Relaxed structures: P63/mmc Mg(0001) on Fm-3m PaAs(100)

15 cells of Mg(0001) on 8 of PaAs(100), with [25-70] along [001]; the film is strained by +3.8% and −0.1% in the plane and −0.9% along its normal. The learned potential PET-MAD placed the film on the substrate, for up to three pairs of terminations. DFT then relaxed up to 6 Å on each side of the interface, with the rest of the substrate held and the rest of the film rigid, and the same atoms of each slab alone.

The interface (As32Mg75Pa32), relaxed in r2SCAN+rVV10:
139
Lattice="8.1564 8.1564 0 -8.1564 8.1564 0 0 0 35.84" pbc="T T F"
As 0.005 4.049 7.015
As -4.073 8.127 7.015
As 0.005 8.127 7.015
As 4.083 8.127 7.015
As -4.073 12.205 7.015
As 0.005 12.205 7.015
As 4.083 12.205 7.015
As 0.005 16.283 7.015
Pa -2.029 6.095 7.385
Pa 2.049 6.095 7.385
Pa -6.107 10.173 7.385
Pa -2.029 10.173 7.385
Pa 2.049 10.173 7.385
Pa 6.127 10.173 7.385
Pa -2.029 14.251 7.385
Pa 2.049 14.251 7.385
Pa -4.067 4.078 10.016
Pa 0.011 4.078 10.016
Pa -8.145 8.156 10.016
Pa -4.067 8.156 10.016
Pa 0.011 8.156 10.016
Pa 4.089 8.156 10.016
Pa -4.067 12.234 10.016
Pa 0.011 12.234 10.016
As -2.033 2.04 10.124
As -6.111 6.118 10.124
As -2.033 6.118 10.124
As 2.045 6.118 10.124
As -6.111 10.197 10.124
As -2.033 10.197 10.124
As 2.045 10.197 10.124
As -2.033 14.275 10.124
As -4.072 4.082 12.887
As 0.008 4.078 12.873
As 4.084 4.09 12.887
As -8.143 8.164 12.884
As -4.065 8.165 12.878
As 0.005 8.165 12.866
As 4.077 8.164 12.902
As 0.009 12.251 12.873
Pa -2.034 2.042 12.962
Pa -6.104 6.128 13.004
Pa -2.031 6.124 13.001
Pa 2.043 6.124 12.998
Pa 6.122 6.13 12.963
Pa -6.105 10.202 13.004
Pa -2.03 10.206 13.001
Pa 2.043 10.205 12.997
Pa -4.069 4.185 15.729
Pa 0 4.178 15.702
Pa -4.131 8.173 15.713
Pa 0.065 8.173 15.691
Pa 8.092 8.172 15.723
Pa -4.071 12.161 15.729
Pa 0.002 12.166 15.702
Pa 4.147 8.171 15.757
As -2.037 2.129 15.858
As -2.036 14.215 15.86
As 1.967 2.057 16.014
As 2.115 6.127 15.99
As -2.028 6.204 15.977
As -2.029 10.142 15.978
As 2.117 10.218 15.99
As 1.968 14.287 16.013
Mg -1.946 4.799 18.515
Mg 0.736 6.483 18.533
Mg 6.228 6.631 18.489
Mg -1.963 8.182 18.459
Mg 6.229 9.734 18.489
Mg 0.735 9.881 18.531
Mg -1.947 11.566 18.515
Mg -4.595 6.473 18.566
Mg -4.594 9.89 18.564
Mg 0.829 3.204 18.703
Mg 0.827 13.162 18.699
Mg 3.471 5.024 18.764
Mg -7.278 8.183 18.834
Mg 3.47 11.342 18.768
Mg 3.39 8.184 18.924
Mg -2.728 6.535 21.146
Mg -2.728 9.833 21.145
Mg -0.076 1.66 21.25
Mg -2.758 3.262 21.204
Mg 2.675 3.254 21.224
Mg -0.069 4.912 21.21
Mg -5.428 8.185 21.22
Mg -0.055 8.185 21.161
Mg 5.391 8.185 21.239
Mg -0.069 11.457 21.209
Mg -2.758 13.107 21.203
Mg 2.674 13.115 21.224
Mg -0.076 14.708 21.249
Mg 2.609 6.517 21.277
Mg 2.609 9.851 21.278
Mg 0.789 3.29 23.778
Mg -1.93 4.922 23.778
Mg 3.508 4.922 23.778
Mg -4.649 6.553 23.778
Mg 0.789 6.553 23.778
Mg 6.227 6.553 23.778
Mg -7.367 8.184 23.778
Mg -1.93 8.184 23.778
Mg 3.508 8.184 23.778
Mg -4.649 9.816 23.778
Mg 0.789 9.816 23.778
Mg 6.227 9.816 23.778
Mg -1.93 11.447 23.778
Mg 3.508 11.447 23.778
Mg 0.789 13.078 23.778
Mg -0.064 1.659 26.351
Mg -2.783 3.29 26.351
Mg 2.655 3.29 26.351
Mg -0.064 4.921 26.351
Mg -2.783 6.553 26.351
Mg 2.655 6.552 26.351
Mg -5.502 8.184 26.351
Mg -0.064 8.184 26.351
Mg 5.374 8.184 26.351
Mg -2.783 9.815 26.351
Mg 2.655 9.815 26.351
Mg -0.064 11.446 26.351
Mg -2.783 13.078 26.351
Mg 2.655 13.078 26.351
Mg -0.064 14.709 26.351
Mg 0.791 3.289 28.941
Mg -1.928 4.92 28.941
Mg 3.51 4.92 28.941
Mg -4.647 6.552 28.941
Mg 0.791 6.552 28.941
Mg 6.228 6.552 28.941
Mg -7.366 8.183 28.941
Mg -1.928 8.183 28.941
Mg 3.51 8.183 28.941
Mg -4.647 9.814 28.941
Mg 0.791 9.814 28.941
Mg 6.228 9.814 28.941
Mg -1.928 11.445 28.941
Mg 3.51 11.445 28.941
Mg 0.791 13.077 28.941

The strained slab of P63/mmc Mg(0001) alone (Mg75), relaxed in r2SCAN+rVV10:
75
Lattice="8.1564 8.1564 0 -8.1564 8.1564 0 0 0 24" pbc="T T F"
Mg 0.792 3.289 6.84
Mg -1.926 4.921 6.842
Mg 3.509 4.921 6.84
Mg -4.646 6.551 6.84
Mg 0.792 6.55 6.841
Mg 6.229 6.551 6.842
Mg -7.366 8.182 6.84
Mg -1.927 8.186 6.842
Mg 3.51 8.183 6.84
Mg -4.646 9.814 6.839
Mg 0.793 9.817 6.839
Mg 6.231 9.813 6.841
Mg -1.93 11.445 6.842
Mg 3.509 11.446 6.843
Mg 0.789 13.079 6.842
Mg -0.049 1.662 9.43
Mg -2.766 3.295 9.429
Mg 2.67 3.294 9.427
Mg -0.049 4.926 9.43
Mg -2.768 6.555 9.429
Mg 2.671 6.556 9.431
Mg -5.489 8.188 9.43
Mg -0.05 8.186 9.428
Mg 5.387 8.188 9.429
Mg -2.77 9.816 9.433
Mg 2.669 9.818 9.43
Mg -0.049 11.447 9.429
Mg -2.766 13.08 9.428
Mg 2.669 13.082 9.43
Mg -0.051 14.714 9.431
Mg 0.79 3.291 11.998
Mg -1.929 4.922 11.998
Mg 3.508 4.922 11.998
Mg -4.648 6.553 11.998
Mg 0.79 6.553 11.998
Mg 6.227 6.553 11.998
Mg -7.367 8.185 11.998
Mg -1.929 8.185 11.998
Mg 3.508 8.185 11.998
Mg -4.648 9.816 11.998
Mg 0.79 9.816 11.998
Mg 6.227 9.816 11.998
Mg -1.929 11.447 11.998
Mg 3.508 11.447 11.998
Mg 0.79 13.079 11.998
Mg -0.064 1.659 14.57
Mg -2.782 3.291 14.57
Mg 2.655 3.291 14.57
Mg -0.064 4.922 14.57
Mg -2.782 6.553 14.57
Mg 2.655 6.553 14.57
Mg -5.501 8.184 14.57
Mg -0.064 8.184 14.57
Mg 5.374 8.184 14.57
Mg -2.782 9.816 14.57
Mg 2.655 9.816 14.57
Mg -0.063 11.447 14.57
Mg -2.782 13.078 14.57
Mg 2.655 13.078 14.57
Mg -0.064 14.709 14.57
Mg 0.791 3.29 17.161
Mg -1.927 4.921 17.161
Mg 3.51 4.921 17.161
Mg -4.646 6.552 17.161
Mg 0.791 6.552 17.161
Mg 6.229 6.552 17.161
Mg -7.365 8.183 17.161
Mg -1.927 8.183 17.161
Mg 3.51 8.183 17.161
Mg -4.646 9.815 17.161
Mg 0.791 9.815 17.161
Mg 6.229 9.815 17.161
Mg -1.927 11.446 17.161
Mg 3.51 11.446 17.161
Mg 0.791 13.077 17.161
